Relaxed crystal structures

LiLaMn2O6 (Pmc21), relaxed in r2SCAN:
{"group": "Pmc2_1", "cell": {"a": 7.515, "b": 5.234, "c": 5.309}, "sites": [["La", "2a", 0, 0.7448, 0.015], ["Li", "2b", 0.5, 0.7258, 0.9301], ["Mn", "4c", 0.27, 0.2474, 0.0258], ["O", "2a", 0, 0.798, 0.5336], ["O", "2b", 0.5, 0.6501, 0.5432], ["O", "4c", 0.2175, 0.5218, 0.2658], ["O", "4c", 0.2869, -0.0363, 0.8216]]}

LiLaMn2O6 (R32), relaxed in r2SCAN:
{"group": "R32", "cell": {"a": 5.255, "c": 12.899}, "sites": [["La", "3a", 0, 0, 0], ["Li", "3b", 0, 0, 0.5], ["Mn", "6c", 0, 0, 0.2496], ["O", "9d", 0.5491, 0, 0], ["O", "9e", 0.4173, 0, 0.5]]}

LiLa3MnSb4 (I212121), relaxed in r2SCAN:
{"group": "I2_12_12_1", "cell": {"a": 9.751, "b": 10.289, "c": 10.277}, "sites": [["La", "4a", 0.4088, 0, 0.25], ["La", "4b", 0.25, 0.3188, 0], ["La", "4c", 0, 0.25, 0.3819], ["Mn", "4a", 0.8586, 0, 0.25], ["Li", "4b", 0.25, 0.8854, 0], ["Sb", "8d", 0.0605, 0.0642, 0.0727], ["Sb", "8d", 0.323, 0.3108, 0.318]]}

LiLaMnTe3 (Cmcm), relaxed in r2SCAN:
{"group": "Cmcm", "cell": {"a": 4.411, "b": 14.275, "c": 10.406}, "sites": [["La", "4c", 0, 0.7544, 0.25], ["Mn", "4a", 0, 0, 0], ["Li", "4c", 0, 0.4797, 0.25], ["Te", "4c", 0, 0.084, 0.25], ["Te", "8f", 0, 0.3574, 0.0542]]}

LiLaMnTe3 (P6322), relaxed in r2SCAN:
{"group": "P6_322", "cell": {"a": 7.537, "c": 7.337}, "sites": [["Mn", "2b", 0, 0, 0.25], ["La", "2c", "1/3", "2/3", 0.25], ["Li", "2d", "1/3", "2/3", 0.75], ["Te", "6g", 0.31, 0, 0]]}

LiLaFeTe3 (Cmcm), relaxed in r2SCAN:
{"group": "Cmcm", "cell": {"a": 4.435, "b": 13.968, "c": 10.194}, "sites": [["La", "4c", 0, 0.7594, 0.25], ["Fe", "4a", 0, 0, 0], ["Li", "4c", 0, 0.4824, 0.25], ["Te", "4c", 0, 0.0833, 0.25], ["Te", "8f", 0, 0.3607, 0.0497]]}

LiLaTc2O6 (R32), relaxed in r2SCAN:
{"group": "R32", "cell": {"a": 5.48, "c": 13.438}, "sites": [["La", "3a", 0, 0, 0], ["Li", "3b", 0, 0, 0.5], ["Tc", "6c", 0, 0, 0.2488], ["O", "9d", 0.5719, 0, 0], ["O", "9e", 0.402, 0, 0.5]]}

LiLaTc2O6 (Pmc21), relaxed in r2SCAN:
{"group": "Pmc2_1", "cell": {"a": 7.788, "b": 5.434, "c": 5.564}, "sites": [["La", "2a", 0, 0.74, 0.04], ["Li", "2b", 0.5, 0.7265, 0.9661], ["Tc", "4c", 0.2654, 0.2468, 0.0738], ["O", "2a", 0, 0.8244, 0.5833], ["O", "2b", 0.5, 0.6388, 0.5792], ["O", "4c", 0.2023, 0.5322, 0.296], ["O", "4c", 0.2936, -0.0518, 0.8755]]}

LiLaTc2O6 (Pmc21), relaxed in PBEsol:
{"group": "Pmc2_1", "cell": {"a": 7.719, "b": 5.381, "c": 5.528}, "sites": [["La", "2a", 0, 0.7394, 0.04], ["Li", "2b", 0.5, 0.7234, 0.9631], ["Tc", "4c", 0.2647, 0.2457, 0.0754], ["O", "2a", 0, 0.824, 0.5853], ["O", "2b", 0.5, 0.6377, 0.58], ["O", "4c", 0.2025, 0.5313, 0.2982], ["O", "4c", 0.2942, -0.0447, 0.8689]]}
